Relaxed structures from a DFT study of interstitial As in YAl3N4 (Cm)

They can include metastable forms and reference structures, such as a clean host or a free molecule. Learned potentials proposed many of the starting structures, and made any amorphous part.

A periodic cell (Al27AsN36Y9, net moment 1 μB), relaxed in HSE06:
73
Lattice="0 -9.8123 0 9.1326 0 5.0285 -8.6343 -4.9061 5.0669" pbc="T T T"
N -0.142 -8.225 1.318
N -0.097 -4.842 1.347
N -0.052 -1.727 1.385
As 3.41 -7.14 1.885
Al 1.64 -4.794 2.025
Al 1.703 -1.686 2.059
Al 1.461 -8.547 2.186
Al -1.449 -8.205 2.603
Al -1.457 -4.9 2.553
Al -1.452 -1.69 2.561
N -1.305 -6.548 3.527
N 4.961 -4.865 3.513
N 4.864 -1.661 3.534
N -1.359 -9.864 3.562
N -1.379 -3.304 3.593
N 5.089 -8.188 3.68
N -4.787 -13.052 3.908
N -4.665 -9.79 3.869
N -4.697 -6.504 3.943
N 1.224 -4.944 3.89
N 1.208 -1.66 3.942
N 1.08 -8.29 3.988
N 7.252 -6.508 4.033
N 7.212 -0.07 3.985
Al -5.667 -11.363 4.16
Al -5.53 -8.167 4.436
Al -5.67 -4.906 4.418
Al 0.329 -6.584 4.466
Al 0.318 -3.308 4.47
Al 0.27 -9.88 4.552
Al 6.464 -4.812 4.678
Al 6.415 -1.756 4.659
Y 3.199 -8.166 4.788
Al 6.555 -8.178 4.821
Y 3.234 -4.947 4.87
Y -8.561 -8.179 5.028
Y 3.192 -1.635 4.965
Y -8.505 -11.433 5.119
Y -2.801 -6.497 5.108
Y -8.562 -5.001 5.08
Y -2.899 -13.032 5.237
Y -2.84 -9.897 5.174
N -6.36 -11.056 5.896
N 3.384 -9.754 6.229
N 3.359 -6.588 6.231
N -6.351 -5.01 6.236
N 3.396 -3.322 6.241
N -2.105 -11.459 6.426
N -2.545 -8.173 6.384
N -2.346 -4.891 6.423
N 0.265 -3.34 6.439
N 0.188 -9.74 6.508
N 0.161 -6.594 6.474
N -5.855 -8.158 6.574
N 5.983 -4.908 6.578
N 5.982 -1.661 6.559
N 6.016 -8.166 6.65
Al -0.426 -11.458 7.13
Al 5.039 -9.786 7.089
Al -0.829 -8.18 7.124
Al 4.998 -6.544 7.121
Al -0.607 -4.93 7.066
Al 5.015 -3.296 7.13
Al 1.915 -9.724 7.355
Al 1.914 -6.583 7.388
Al 1.94 -3.336 7.36
Al -3.945 -8.165 7.582
Al -3.003 -11.443 7.991
Al -3.109 -4.92 8.04
N 1.822 -11.438 8.198
N 1.911 -4.943 8.336
N 2.039 -8.169 8.422
N -1.327 -8.171 9.041

A periodic cell (Al27AsN36Y9, charge -1), relaxed in HSE06:
73
Lattice="0 -9.8123 0 9.1326 0 5.0285 -8.6343 -4.9061 5.0669" pbc="T T T"
N -0.135 -4.819 1.324
N 0.074 -8.247 1.366
N 0.094 -1.675 1.438
As 3.347 -6.89 1.934
Al 1.633 -4.813 2.004
Al 1.671 -8.527 2.241
Al 1.814 -1.73 2.159
Al -1.366 -8.221 2.534
Al -1.407 -1.687 2.532
Al -1.444 -4.893 2.564
N -1.317 -9.858 3.532
N -1.251 -6.576 3.478
N 4.745 -1.636 3.481
N 4.973 -8.249 3.554
N 5.027 -4.785 3.589
N -1.377 -3.284 3.592
N -4.622 -9.811 3.846
N -4.766 -13.056 3.901
N -4.646 -6.556 3.946
N 1.169 -4.919 3.894
N 1.143 -8.301 4.042
N 7.207 -6.542 4.013
N 1.228 -1.692 4.029
Al -5.676 -11.373 4.142
Al -5.512 -8.219 4.447
Al 0.355 -6.584 4.473
Al -5.549 -4.934 4.459
Al 0.299 -3.324 4.525
Al 6.362 -1.638 4.502
Al 0.299 -9.884 4.566
Al 6.467 -8.277 4.64
Al 6.501 -4.782 4.699
Y 3.221 -4.981 4.789
Y 3.222 -8.156 4.865
Y -8.547 -8.132 5.048
Y -8.522 -11.448 5.121
Y -2.736 -6.54 5.063
Y -8.564 -4.983 5.094
Y 3.199 -1.668 5.058
Y -2.91 -12.99 5.227
Y -2.806 -9.889 5.154
N -6.429 -10.927 5.757
N 3.397 -9.758 6.279
N 3.354 -6.549 6.264
N 3.369 -3.406 6.261
N -2.114 -11.434 6.433
N -2.55 -8.181 6.393
N -2.559 -4.908 6.408
N 0.175 -9.738 6.525
N 0.105 -6.555 6.502
N 0.186 -3.402 6.504
N 6.001 -1.664 6.496
N -5.827 -8.191 6.6
N 6.065 -8.187 6.556
N -5.875 -5.08 6.568
N 6.005 -4.916 6.605
Al 5.085 -9.796 7.073
Al -0.836 -8.173 7.143
Al 5.029 -6.553 7.101
Al -0.838 -4.931 7.146
Al 5.017 -3.319 7.11
Al -0.45 -11.472 7.169
Al 1.898 -9.734 7.369
Al 1.901 -6.562 7.422
Al 1.906 -3.4 7.385
Al -3.962 -8.174 7.58
Al -3.985 -4.922 7.575
Al -3.086 -11.39 7.97
N 1.793 -11.47 8.159
N 2.045 -8.176 8.434
N 2.002 -4.967 8.463
N -1.308 -8.101 9.041
N -1.325 -4.958 9.052

A periodic cell (Al27AsN36Y9, charge -2, net moment 1 μB), relaxed in HSE06:
73
Lattice="0 -9.8123 0 9.1326 0 5.0285 -8.6343 -4.9061 5.0669" pbc="T T T"
N 0.222 -4.952 1.384
N 0.222 -1.66 1.395
N 0.101 -8.239 1.452
Al 1.629 -8.341 2.496
Al -1.381 -8.209 2.544
Al -1.313 -4.927 2.494
Al 1.719 -4.886 2.463
Al 1.737 -1.698 2.478
Al -1.305 -1.64 2.514
N 2.769 -9.9 2.594
N 2.77 -6.56 2.552
N 2.807 -3.31 2.576
Al 4.682 -9.814 2.669
Al 4.873 -6.575 2.701
Al 4.722 -3.274 2.677
Al -5.396 -4.838 3.235
N -1.399 -9.845 3.55
N -4.588 -9.738 3.531
N -1.369 -6.55 3.502
N -1.334 -3.296 3.462
N -4.506 -3.248 3.507
Al -5.452 -11.387 3.608
N 5.039 -8.198 3.598
N -4.573 -6.456 3.584
N 5.054 -4.925 3.56
N 5.027 -1.641 3.57
Al -5.472 -8.111 3.799
N 0.989 -11.475 4.231
N 0.989 -8.207 4.247
N 1.021 -4.94 4.214
Al 6.622 -8.187 4.527
Al 6.622 -4.919 4.509
Al 6.599 -1.624 4.5
Al 0.187 -6.559 4.611
Al 0.2 -3.301 4.604
Al 0.169 -9.843 4.652
Y 3.189 -8.139 4.783
Y 3.223 -4.882 4.761
Y 3.186 -1.633 4.785
Y -2.869 -13.05 5.115
Y -8.248 -11.523 5.098
Y -2.997 -9.856 5.116
Y -8.32 -8.207 5.067
Y -2.919 -6.542 5.08
Y -8.281 -4.912 5.088
As -5.452 -12.236 5.841
N 3.395 -9.79 6.136
N 3.401 -6.487 6.203
N 3.416 -3.301 6.206
N -2.619 -8.192 6.404
N 6.157 -8.17 6.415
N -2.627 -4.912 6.423
N 6.182 -4.907 6.402
N 6.192 -1.595 6.397
N -2.457 -11.429 6.461
N -0.046 -6.537 6.539
N -0.023 -3.295 6.53
N 0.003 -9.784 6.563
Al 5.171 -9.773 6.807
Al 5.215 -6.559 6.824
Al 5.266 -3.219 6.786
Al -0.784 -11.434 7.202
Al 1.809 -9.76 7.187
Al -0.896 -8.181 7.165
Al 1.761 -6.528 7.201
Al -0.898 -4.907 7.176
Al 1.762 -3.243 7.185
N 1.923 -11.409 8.089
N 1.947 -8.135 8.152
N 1.937 -4.875 8.159
N -1.112 -11.462 9.1
N -1.154 -8.175 9.07
N -1.118 -4.908 9.083

A periodic cell (Al27AsN36Y9, net moment 1 μB), relaxed in HSE06:
73
Lattice="0 -9.8123 0 9.1326 0 5.0285 -8.6343 -4.9061 5.0669" pbc="T T T"
Y 0.107 -6.528 0.059
N -0.112 -4.797 1.304
N 0.062 -8.226 1.378
N 0.108 -1.642 1.424
N 2.777 -0.11 1.539
As 3.354 -6.972 1.851
Al 1.615 -4.755 2.004
Al 1.818 -1.706 2.157
Al 1.602 -8.548 2.3
Al -1.384 -8.21 2.537
Al -1.441 -4.894 2.532
Al -1.388 -1.669 2.526
N -1.315 -9.848 3.535
N -1.247 -6.558 3.47
N 4.944 -4.891 3.517
N 4.73 -1.669 3.48
N 4.967 -8.267 3.553
N -1.342 -3.29 3.558
N -4.745 -13.034 3.913
N -4.631 -9.785 3.853
N 1.216 -4.937 3.883
N 7.208 -6.567 4.01
N -4.645 -6.536 3.953
N 1.226 -1.686 4.022
Al -5.66 -11.348 4.125
N 1.14 -8.297 4.08
Al -5.523 -8.192 4.449
Al -5.539 -4.913 4.444
Al 0.353 -6.58 4.482
Al 0.321 -3.327 4.511
Al 6.342 -1.654 4.505
Al 0.291 -9.886 4.586
Al 6.461 -8.302 4.654
Al 6.449 -4.82 4.659
Y 3.227 -8.153 4.887
Y 3.223 -4.951 4.87
Y 3.188 -11.462 5.06
Y -2.811 -9.91 5.147
Y -2.731 -6.558 5.062
Y -8.567 -4.952 5.086
Y -2.857 -13.026 5.187
N -6.376 -10.942 5.809
N 3.389 -9.751 6.295
N 3.346 -6.551 6.288
N 3.378 -3.364 6.29
N -2.108 -11.469 6.413
N -2.566 -8.207 6.387
N -2.555 -4.927 6.409
N 0.17 -9.753 6.538
N 0.097 -6.564 6.509
N 0.202 -3.409 6.496
N 6.01 -1.653 6.501
N -5.836 -8.17 6.584
N 6.055 -8.183 6.559
N 5.995 -4.913 6.575
Al 5.083 -9.789 7.081
Al -0.857 -8.191 7.137
Al 5.026 -6.548 7.11
Al -0.836 -4.943 7.147
Al 5.038 -3.294 7.112
Al -0.448 -11.486 7.155
Al 1.889 -9.726 7.385
Al 1.889 -6.561 7.436
Al 1.907 -3.386 7.402
Al -3.986 -8.199 7.562
Al -3.97 -4.95 7.584
Al -3.045 -11.471 7.954
N 1.805 -11.463 8.195
N 2.025 -8.171 8.454
N 2.008 -4.956 8.466
N -1.376 -8.145 9.027
N -1.333 -4.981 9.054
Y 0.527 -8.099 10.057

A periodic cell (Al27AsN36Y9, charge -1), relaxed in HSE06:
73
Lattice="0 -9.8123 0 9.1326 0 5.0285 -8.6343 -4.9061 5.0669" pbc="T T T"
N 0.163 -8.122 1.128
N 0.156 -1.687 1.16
N 0.177 -4.839 1.269
Al 2 -8.21 1.734
Al 2.067 -4.94 1.793
Al 1.991 -1.624 1.767
Al -1.483 -8.19 2.136
Al -1.562 -4.928 2.178
Al -1.505 -1.659 2.151
Al 4.52 -3.235 2.533
N -1.332 -9.837 3.036
N -1.311 -6.559 3.12
Al 0.46 -3.365 3.119
N -1.345 -3.302 3.129
Al 0.485 -6.588 3.319
N 4.572 -8.145 3.444
N 1.357 -8.202 3.48
N 4.523 -4.902 3.469
N 1.291 -1.749 3.517
N 4.484 -1.591 3.521
Al 0.425 -9.894 3.59
N 1.332 -4.965 3.594
N -4.393 -6.524 4.032
N -4.41 -3.259 4.018
N -4.374 -9.787 4.051
N 6.893 -9.77 4.218
N 6.944 -6.496 4.206
N 6.864 -3.228 4.232
Al -5.269 -11.428 4.51
Al -5.273 -8.16 4.548
Al -5.299 -4.897 4.508
Al 6.099 -8.133 4.593
Al 6.073 -4.881 4.582
Al 6.047 -1.587 4.625
Y 2.887 -11.393 5.089
Y -2.376 -9.733 5.078
Y 3.017 -8.205 5.085
Y -2.43 -6.535 5.066
Y 2.992 -4.895 5.068
Y -2.455 -3.236 5.053
As 0.43 -9.001 5.809
N -5.681 -11.462 6.412
N -2.512 -11.393 6.43
N 3.409 -9.817 6.442
N 3.238 -6.535 6.401
N -5.685 -4.919 6.414
N -2.519 -4.885 6.436
N 3.235 -3.236 6.387
N 5.857 -11.459 6.535
N -5.719 -8.18 6.456
N -2.647 -8.111 6.499
N 5.858 -8.137 6.514
N 5.803 -4.904 6.509
Al 4.958 -3.249 7.141
Al 5.08 -9.803 7.181
Al 4.957 -6.541 7.156
N 0.042 -13.038 7.462
Al -4.037 -11.434 7.539
Al -1.013 -11.449 7.511
Al -1.127 -8.005 7.544
Al -1.01 -4.846 7.526
N 0.018 -9.765 7.595
Al -4.04 -4.888 7.56
Al 1.94 -13.065 7.722
Al 2.106 -9.767 7.747
N 0.017 -6.456 7.662
Al 1.924 -6.532 7.718
N 2.27 -11.419 8.625
N 2.251 -4.885 8.623
N 2.28 -8.148 8.654
Y 0.433 -8.18 9.818
Y 0.48 -11.382 9.877
Y 0.439 -4.923 9.87

A periodic cell (Al27AsN36Y9, charge -3), relaxed in HSE06:
73
Lattice="0 -9.8123 0 9.1326 0 5.0285 -8.6343 -4.9061 5.0669" pbc="T T T"
N 0.263 -4.947 1.395
N 0.27 -1.6 1.399
N 0.035 -8.178 1.487
N 2.79 -3.274 2.432
Al 1.653 -8.18 2.495
Al -1.289 -4.911 2.493
Al 1.749 -4.899 2.521
Al -1.285 -1.639 2.494
Al 1.754 -1.648 2.529
Al -1.404 -8.179 2.576
Al 4.694 -9.792 2.694
Al 4.694 -6.568 2.694
Al 4.694 -3.273 2.711
N 2.787 -9.888 2.831
N 2.786 -6.469 2.816
N -4.359 -3.278 3.303
N -1.3 -3.273 3.447
N -1.399 -9.849 3.534
N -1.404 -6.512 3.538
N -4.599 -9.829 3.63
N 5.054 -8.18 3.62
N -4.612 -6.541 3.617
N 5.041 -4.909 3.587
N 5.04 -1.637 3.59
Al -5.42 -11.572 3.675
Al -5.421 -4.795 3.669
N 0.999 -11.461 4.273
N 0.94 -8.177 4.267
N 0.993 -4.896 4.267
Al 6.633 -4.936 4.479
Al 6.633 -1.607 4.479
Al 0.169 -9.828 4.636
Al 6.616 -8.178 4.563
Al 0.165 -6.528 4.638
Al 0.193 -3.272 4.628
Y 3.169 -8.174 4.74
Y 3.197 -4.991 4.818
Y 3.207 -1.537 4.833
Y -2.894 -13.088 5.065
Y -8.224 -11.52 5.1
Y -2.948 -9.827 5.117
Y -8.304 -8.18 5.102
Y -2.962 -6.534 5.111
Y -8.224 -4.839 5.103
As -5.658 -13.095 5.618
N 3.398 -3.27 6.082
N 3.42 -9.702 6.298
N 3.414 -6.635 6.276
N -2.613 -11.456 6.442
N -2.639 -8.176 6.432
N -2.612 -4.908 6.442
N 6.235 -4.932 6.351
N 6.237 -1.617 6.352
N -0.053 -13.085 6.541
N 6.117 -8.179 6.489
N -0.068 -9.816 6.56
N -0.062 -6.54 6.563
Al 5.251 -3.274 6.629
Al 5.252 -9.879 6.871
Al 5.24 -6.481 6.862
Al 1.791 -3.274 7.144
Al -0.895 -11.469 7.192
Al 1.728 -9.83 7.227
Al -0.911 -8.175 7.178
Al 1.736 -6.529 7.226
Al -0.894 -4.889 7.192
N 1.952 -11.458 8.089
Al 3.709 -8.193 8.108
N 1.949 -4.899 8.091
N 1.897 -8.18 8.187
N -1.099 -11.47 9.095
N -1.126 -8.176 9.083
N -1.099 -4.884 9.095

A periodic cell (Al27AsN36Y9, charge +3), relaxed in DD-RSH-CAM:
73
Lattice="0 -9.8123 0 9.1326 0 5.0285 -8.6343 -4.9061 5.0669" pbc="T T T"
N -0.341 -8.169 1.2
N 0.121 -4.929 1.333
N 0.122 -1.598 1.336
Al 1.249 -8.166 2.049
Al 1.796 -4.867 2.079
Al 1.798 -1.649 2.078
Al -1.325 -11.414 2.484
Al -1.324 -4.924 2.483
Al -1.517 -8.169 2.582
N -1.166 -3.262 3.401
N -1.28 -9.823 3.525
N -1.279 -6.514 3.522
N 4.868 -4.884 3.505
N 4.867 -1.644 3.506
N 5.016 -8.17 3.669
N -4.709 -9.823 3.943
N 1.177 -8.164 3.868
N -4.709 -6.509 3.942
N 1.332 -4.925 3.916
N 1.333 -1.589 3.916
N 7.182 -6.483 3.974
N 7.182 -0.04 3.975
N -4.747 -13.073 4.145
Al -5.697 -11.366 4.199
Al -5.697 -4.968 4.197
Al -5.554 -8.167 4.429
Al 0.462 -3.258 4.369
Al 0.357 -9.801 4.467
Al 0.357 -6.529 4.467
Al 6.42 -4.785 4.616
Al 6.42 -1.738 4.617
Al 6.519 -8.167 4.835
Y 3.207 -8.168 4.867
Y 3.269 -4.897 5.011
Y 3.269 -1.626 5.011
Y -2.795 -9.841 5.116
Y -8.542 -8.17 5.084
Y -2.793 -6.498 5.113
Y -2.517 -3.264 5.094
N -6.274 -14.481 6.191
As -5.04 -13.076 6.174
N -6.269 -11.67 6.189
N 3.366 -9.757 6.279
N 3.366 -6.578 6.278
N -2.316 -11.45 6.41
N 0.171 -9.744 6.449
N -2.532 -8.169 6.391
N 0.171 -6.59 6.448
N -2.316 -4.891 6.411
N 0.212 -3.261 6.369
N 3.459 -3.262 6.407
N -5.821 -8.166 6.534
N 6.046 -4.893 6.565
N 6.044 -1.629 6.565
N 5.953 -8.167 6.675
Al -0.583 -11.407 7.028
Al -0.583 -4.928 7.029
Al 5.011 -9.786 7.126
Al -0.825 -8.167 7.119
Al 5.011 -6.548 7.126
Al 5.148 -3.261 7.081
Al 1.879 -3.263 7.338
Al 1.878 -9.732 7.368
Al 1.878 -6.607 7.368
Al -3.928 -8.17 7.575
Al -3.093 -11.45 8.025
Al -3.093 -4.889 8.025
N 1.868 -11.424 8.258
N 1.867 -4.915 8.258
N 1.997 -8.17 8.436
N -1.313 -8.167 9.048
Y 0.527 -11.401 10.026
Y 0.526 -4.936 10.028

A periodic cell (Al27AsN36Y9, charge +2, net moment 1 μB), relaxed in DD-RSH-CAM:
73
Lattice="0 -9.8123 0 9.1326 0 5.0285 -8.6343 -4.9061 5.0669" pbc="T T T"
N -0.403 -8.169 1.174
N 0.082 -4.914 1.327
N 0.082 -1.612 1.331
Al 1.175 -8.167 2.072
Al 1.764 -4.89 2.07
Al 1.764 -1.631 2.071
Al -1.363 -11.427 2.486
Al -1.362 -4.907 2.484
Al -1.542 -8.167 2.604
N -1.215 -3.26 3.438
N -1.303 -9.827 3.529
N -1.301 -6.506 3.526
N 4.9 -4.891 3.486
N 4.9 -1.633 3.487
N 5.12 -8.169 3.754
N 1.298 -11.401 3.911
N -4.705 -9.836 3.948
N 1.111 -8.167 3.893
N -4.704 -6.497 3.947
N 1.297 -4.931 3.91
N -4.675 -3.261 3.882
Al -5.629 -11.454 4.217
Al -5.628 -4.88 4.216
Al -5.54 -8.167 4.427
Al 0.418 -3.261 4.389
Al 0.331 -9.811 4.479
Al 0.331 -6.524 4.478
Al 6.438 -4.784 4.622
Al 6.438 -1.742 4.623
Y 3.209 -8.169 4.804
Al 6.62 -8.169 4.899
Y 3.262 -4.921 4.95
Y 3.262 -1.604 4.951
Y -2.689 -13.075 5.064
Y -2.803 -9.854 5.127
Y -8.533 -8.168 5.072
Y -2.801 -6.484 5.125
N -6.323 -14.505 6.209
N -6.32 -11.642 6.207
N 3.368 -9.742 6.245
N 3.369 -6.595 6.243
N 3.432 -3.263 6.261
N -2.314 -11.477 6.406
N -2.519 -8.169 6.381
N -2.315 -4.863 6.407
N 0.241 -3.263 6.386
N 0.172 -9.758 6.46
N -5.825 -8.167 6.539
N 0.173 -6.578 6.46
N 6.032 -4.896 6.534
N 6.031 -1.626 6.534
As -5.115 -13.074 6.609
N 5.946 -8.168 6.702
Al -0.578 -11.432 7.021
Al -0.579 -4.906 7.022
Al 4.999 -9.794 7.121
Al -0.815 -8.168 7.12
Al 5.001 -6.54 7.121
Al 5.084 -3.261 7.08
Al 1.928 -3.26 7.314
Al 1.909 -9.743 7.366
Al 1.91 -6.591 7.365
Al -3.919 -8.168 7.565
Al -3.027 -11.459 8.051
Al -3.027 -4.878 8.052
N 1.922 -11.431 8.254
N 1.923 -4.902 8.255
N 2.012 -8.166 8.429
N -1.393 -11.377 9.039
N -1.302 -8.168 9.045
N -1.392 -4.962 9.04
Y 0.582 -11.396 10.017
Y 0.582 -4.944 10.017

A periodic cell (Al27AsN36Y9, charge +1), relaxed in DD-RSH-CAM:
73
Lattice="0 -9.8123 0 9.1326 0 5.0285 -8.6343 -4.9061 5.0669" pbc="T T T"
N -0.273 -8.232 1.313
N 0.013 -4.902 1.345
N 0.028 -1.656 1.363
Al 1.743 -4.889 2.026
Al 1.74 -1.673 2.071
Al 1.205 -8.566 2.299
Al -1.405 -4.907 2.519
Al -1.41 -1.651 2.53
Al -1.529 -8.184 2.637
N -1.328 -6.519 3.548
N 4.917 -4.911 3.503
N -1.29 -3.287 3.51
N 4.879 -1.649 3.511
N -1.358 -9.866 3.58
N 5.092 -8.184 3.745
N 1.242 -11.433 3.933
N -4.687 -9.764 3.869
N -4.713 -6.472 3.947
N 1.27 -4.97 3.897
N -4.714 -3.228 3.862
N 7.263 -6.51 4.024
N 7.213 -0.057 3.992
N 1.001 -8.271 4.071
Al -5.622 -11.372 4.169
Al -5.646 -4.85 4.318
Al -5.543 -8.141 4.406
Al 0.367 -3.299 4.424
Al 0.297 -6.558 4.504
Al 0.244 -9.883 4.606
Al 6.416 -1.747 4.646
Al 6.451 -4.811 4.656
Y 3.163 -8.14 4.789
Al 6.568 -8.175 4.873
Y 3.243 -4.914 4.932
Y -8.568 -4.967 5.028
Y 3.222 -1.598 4.957
Y -2.809 -13.069 5.148
Y -8.47 -11.463 5.105
Y -8.556 -8.187 5.066
Y -2.824 -6.495 5.138
Y -2.869 -9.875 5.167
N -6.193 -11.282 5.987
N -6.336 -14.606 6.226
N 3.352 -9.722 6.229
N 3.354 -6.577 6.247
N 3.406 -3.265 6.246
N -2.258 -11.477 6.439
N -2.535 -8.179 6.395
N -2.333 -4.88 6.426
N 0.243 -3.293 6.419
N 0.146 -9.777 6.542
N 0.155 -6.579 6.496
N 6.005 -1.628 6.541
N -5.843 -8.156 6.554
N 6.007 -4.893 6.551
N 5.978 -8.148 6.682
As -5.284 -12.73 6.755
Al -0.601 -4.911 7.046
Al -0.544 -11.46 7.111
Al 5.005 -9.761 7.088
Al -0.833 -8.178 7.143
Al 4.992 -6.523 7.124
Al 5.048 -3.262 7.094
Al 1.93 -3.272 7.34
Al 1.898 -9.731 7.375
Al 1.905 -6.568 7.389
Al -3.923 -8.177 7.592
Al -3.017 -11.478 8.057
Al -3.073 -4.891 8.052
N 1.883 -11.421 8.239
N 1.917 -4.895 8.302
N 2.004 -8.15 8.434
N -1.329 -8.174 9.059

A periodic cell (Al27AsN36Y9, net moment 1 μB), relaxed in DD-RSH-CAM:
73
Lattice="0 -9.8123 0 9.1326 0 5.0285 -8.6343 -4.9061 5.0669" pbc="T T T"
N -0.137 -8.224 1.325
N -0.099 -4.845 1.348
N -0.058 -1.729 1.379
As 3.396 -7.128 1.87
Al 1.634 -4.787 2.024
Al 1.694 -1.69 2.054
Al 1.458 -8.558 2.191
Al -1.45 -8.204 2.598
Al -1.456 -4.897 2.554
Al -1.451 -1.69 2.559
N -1.305 -6.549 3.527
N 4.963 -4.867 3.522
N 4.875 -1.66 3.539
N -1.355 -9.863 3.562
N -1.377 -3.301 3.595
N 5.087 -8.192 3.678
N -4.784 -13.052 3.911
N -4.661 -9.788 3.865
N -4.697 -6.505 3.944
N 1.222 -4.945 3.89
N 1.208 -1.661 3.941
N 1.085 -8.297 3.991
N 7.245 -6.51 4.038
N 7.21 -0.071 3.99
Al -5.665 -11.358 4.157
Al -5.531 -8.168 4.423
Al -5.673 -4.907 4.418
Al 0.27 -9.88 4.549
Al 0.328 -6.589 4.46
Al 0.317 -3.308 4.466
Al 6.461 -4.813 4.679
Al 6.417 -1.759 4.664
Y 3.203 -8.163 4.795
Al 6.546 -8.178 4.818
Y 3.231 -4.944 4.873
Y -8.56 -8.185 5.029
Y 3.195 -1.636 4.96
Y -8.507 -11.436 5.122
Y -2.799 -6.5 5.107
Y -8.565 -4.996 5.083
Y -2.896 -13.041 5.241
Y -2.834 -9.893 5.169
N -6.354 -11.034 5.884
N 3.382 -9.756 6.228
N 3.361 -6.583 6.233
N -6.364 -5.016 6.232
N 3.394 -3.318 6.241
N -2.115 -11.459 6.43
N -2.54 -8.175 6.384
N -2.34 -4.896 6.425
N 0.267 -3.336 6.441
N 0.188 -9.748 6.508
N 0.164 -6.596 6.474
N -5.867 -8.156 6.576
N 6.016 -8.167 6.647
N 5.983 -4.905 6.581
N 5.981 -1.662 6.562
Al -0.438 -11.459 7.117
Al 5.035 -9.785 7.088
Al -0.828 -8.184 7.124
Al 4.997 -6.54 7.123
Al -0.603 -4.931 7.055
Al 5.009 -3.295 7.131
Al 1.914 -9.727 7.354
Al 1.917 -6.579 7.388
Al 1.94 -3.33 7.362
Al -3.922 -8.165 7.594
Al -3.003 -11.447 7.997
Al -3.09 -4.92 8.046
N 1.83 -11.435 8.204
N 1.912 -4.939 8.338
N 2.036 -8.168 8.419
N -1.326 -8.173 9.044

A periodic cell (Al27AsN36Y9, charge -1), relaxed in DD-RSH-CAM:
73
Lattice="0 -9.8123 0 9.1326 0 5.0285 -8.6343 -4.9061 5.0669" pbc="T T T"
N -0.13 -4.821 1.327
N 0.074 -8.247 1.367
N 0.092 -1.677 1.431
N 2.801 -3.281 1.543
As 3.336 -6.889 1.927
Al 1.633 -4.807 2.004
Al 1.666 -8.535 2.246
Al 1.809 -1.73 2.158
Al -1.365 -8.221 2.532
Al -1.4 -1.685 2.532
Al -1.441 -4.891 2.56
N -1.313 -9.858 3.533
N -1.253 -6.576 3.478
N 4.758 -1.638 3.485
N 4.971 -8.253 3.56
N 5.024 -4.789 3.591
N -1.371 -3.283 3.591
N -4.619 -9.807 3.844
N -4.761 -13.054 3.899
N -4.646 -6.554 3.943
N 1.169 -4.921 3.897
N 1.143 -8.305 4.045
N 7.204 -6.545 4.012
N 1.228 -1.694 4.029
Al -5.674 -11.367 4.145
Al -5.514 -8.218 4.432
Al -5.548 -4.931 4.446
Al 0.351 -6.586 4.469
Al 0.301 -3.325 4.522
Al 6.368 -1.64 4.505
Al 0.301 -9.885 4.565
Al 6.464 -8.28 4.638
Al 6.495 -4.785 4.694
Y 3.218 -4.976 4.794
Y 3.22 -8.157 4.869
Y -8.548 -8.14 5.05
Y -8.521 -11.447 5.123
Y -2.737 -6.542 5.061
Y -8.561 -4.981 5.095
Y 3.201 -1.666 5.05
Y -2.905 -12.996 5.223
Y -2.801 -9.885 5.15
N -6.423 -10.91 5.755
N 3.393 -9.76 6.276
N 3.357 -6.548 6.264
N 3.368 -3.399 6.26
N -2.13 -11.435 6.434
N -2.548 -8.182 6.392
N -2.556 -4.911 6.408
N 0.172 -9.748 6.527
N 0.103 -6.556 6.506
N 0.184 -3.394 6.508
N 6.001 -1.662 6.498
N 6.065 -8.189 6.554
N -5.881 -5.082 6.58
N 6.006 -4.913 6.603
Al 5.079 -9.795 7.071
Al -0.838 -8.176 7.143
Al 5.028 -6.55 7.1
Al -0.837 -4.929 7.146
Al 5.014 -3.317 7.109
Al -0.472 -11.472 7.163
Al 1.897 -9.739 7.369
Al 1.906 -6.56 7.421
Al 1.907 -3.39 7.386
Al -3.95 -8.175 7.587
Al -3.969 -4.925 7.584
Al -3.094 -11.397 7.973
N 1.807 -11.467 8.168
N 2.042 -8.175 8.431
N 2.003 -4.963 8.46
N -1.308 -8.106 9.042
N -1.322 -4.96 9.054

A periodic cell (Al27AsN36Y9, charge -2, net moment 1 μB), relaxed in DD-RSH-CAM:
73
Lattice="0 -9.8123 0 9.1326 0 5.0285 -8.6343 -4.9061 5.0669" pbc="T T T"
N 0.225 -4.945 1.385
N 0.228 -1.659 1.397
N 0.105 -8.242 1.451
Al 1.627 -8.345 2.5
Al -1.378 -8.207 2.539
Al -1.311 -4.924 2.493
Al 1.712 -4.879 2.476
Al 1.733 -1.694 2.49
Al -1.301 -1.639 2.514
N 2.771 -9.897 2.606
N 2.765 -6.55 2.562
N 2.805 -3.306 2.588
Al 4.684 -9.816 2.674
Al 4.883 -6.572 2.703
Al 4.721 -3.274 2.678
Al -5.394 -4.84 3.237
N -1.395 -9.842 3.548
N -4.583 -9.743 3.528
N -1.367 -6.55 3.5
N -4.504 -3.25 3.504
N -1.332 -3.295 3.464
Al -5.449 -11.391 3.613
N 5.037 -8.196 3.594
N -4.566 -6.458 3.575
N 5.052 -4.924 3.562
N 5.026 -1.643 3.572
Al -5.465 -8.113 3.782
N 0.984 -11.474 4.235
N 0.988 -8.206 4.245
N 1.016 -4.939 4.219
Al 6.616 -8.188 4.522
Al 6.618 -4.919 4.505
Al 6.594 -1.627 4.497
Al 0.186 -6.561 4.61
Al 0.197 -3.3 4.608
Al 0.169 -9.842 4.651
Y 3.188 -8.142 4.78
Y 3.22 -4.884 4.759
Y 3.185 -1.634 4.784
Y -2.868 -13.053 5.114
Y -8.261 -11.518 5.101
Y -2.992 -9.857 5.115
Y -8.323 -8.204 5.066
Y -2.917 -6.544 5.079
Y -8.294 -4.916 5.085
As -5.458 -12.215 5.856
N 3.395 -9.791 6.132
N 3.4 -6.489 6.197
N 3.414 -3.305 6.202
N -2.62 -8.194 6.406
N 6.156 -8.171 6.409
N -2.629 -4.915 6.422
N 6.182 -4.907 6.398
N 6.19 -1.597 6.394
N -2.453 -11.431 6.459
N -0.042 -6.54 6.539
N -0.017 -3.297 6.535
N 0.009 -9.786 6.564
Al 5.17 -9.774 6.807
Al 5.214 -6.558 6.818
Al 5.264 -3.221 6.787
Al -0.784 -11.436 7.199
Al 1.813 -9.763 7.189
Al -0.897 -8.184 7.164
Al 1.766 -6.528 7.203
Al -0.9 -4.909 7.173
Al 1.768 -3.243 7.189
N 1.929 -11.409 8.092
N 1.954 -8.135 8.151
N 1.942 -4.877 8.161
N -1.118 -11.463 9.095
N -1.155 -8.176 9.066
N -1.126 -4.91 9.077
